Relaxed crystal structures

La2Ni2Zn (Immm), relaxed in r2SCAN+rVV10:
{"group": "Immm", "cell": {"a": 4.388, "b": 5.441, "c": 8.374}, "sites": [["La", "4i", 0, 0, 0.3034], ["Ni", "4g", 0, 0.248, 0], ["Zn", "2b", 0, 0.5, 0.5]]}

La3ZnSi2 (Pnma), relaxed in r2SCAN+rVV10:
{"group": "Pnma", "cell": {"a": 12.21, "b": 4.294, "c": 11.99}, "sites": [["La", "4c", 0.0595, 0.25, 0.1156], ["La", "4c", 0.1949, 0.25, 0.7952], ["La", "4c", 0.3779, 0.25, 0.0657], ["Zn", "4c", 0.1369, 0.25, 0.3626], ["Si", "4c", 0.3019, 0.25, 0.4878], ["Si", "4c", 0.4633, 0.25, 0.8196]]}

La3ZnSn2 (Pnma), relaxed in r2SCAN+rVV10:
{"group": "Pnma", "cell": {"a": 12.801, "b": 4.596, "c": 12.43}, "sites": [["La", "4c", 0.0521, 0.25, 0.1199], ["La", "4c", 0.2035, 0.25, 0.8006], ["La", "4c", 0.3747, 0.25, 0.0671], ["Zn", "4c", 0.1455, 0.25, 0.3502], ["Sn", "4c", 0.3033, 0.25, 0.5022], ["Sn", "4c", 0.4725, 0.25, 0.8205]]}

La3ZnSn2 (Cmcm), relaxed in r2SCAN+rVV10:
{"group": "Cmcm", "cell": {"a": 4.638, "b": 11.912, "c": 13.296}, "sites": [["La", "4c", 0, 0.1448, 0.25], ["La", "8f", 0, 0.1423, 0.5857], ["Zn", "4c", 0, 0.4255, 0.25], ["Sn", "8f", 0, 0.426, 0.5873]]}

SrLa4Zn5 (P4/mmm), relaxed in r2SCAN+rVV10:
{"group": "P4/mmm", "cell": {"a": 3.756, "c": 18.772}, "sites": [["Sr", "1a", 0, 0, 0], ["La", "2g", 0, 0, 0.2047], ["La", "2g", 0, 0, 0.4005], ["Zn", "1d", 0.5, 0.5, 0.5], ["Zn", "2h", 0.5, 0.5, 0.1099], ["Zn", "2h", 0.5, 0.5, 0.303]]}

La3ZnSi2 (Cmcm), relaxed in r2SCAN+rVV10:
{"group": "Cmcm", "cell": {"a": 4.443, "b": 11.455, "c": 12.37}, "sites": [["La", "4c", 0, 0.1346, 0.25], ["La", "8f", 0, 0.1491, 0.578], ["Zn", "4c", 0, 0.427, 0.25], ["Si", "8f", 0, 0.4412, 0.5823]]}
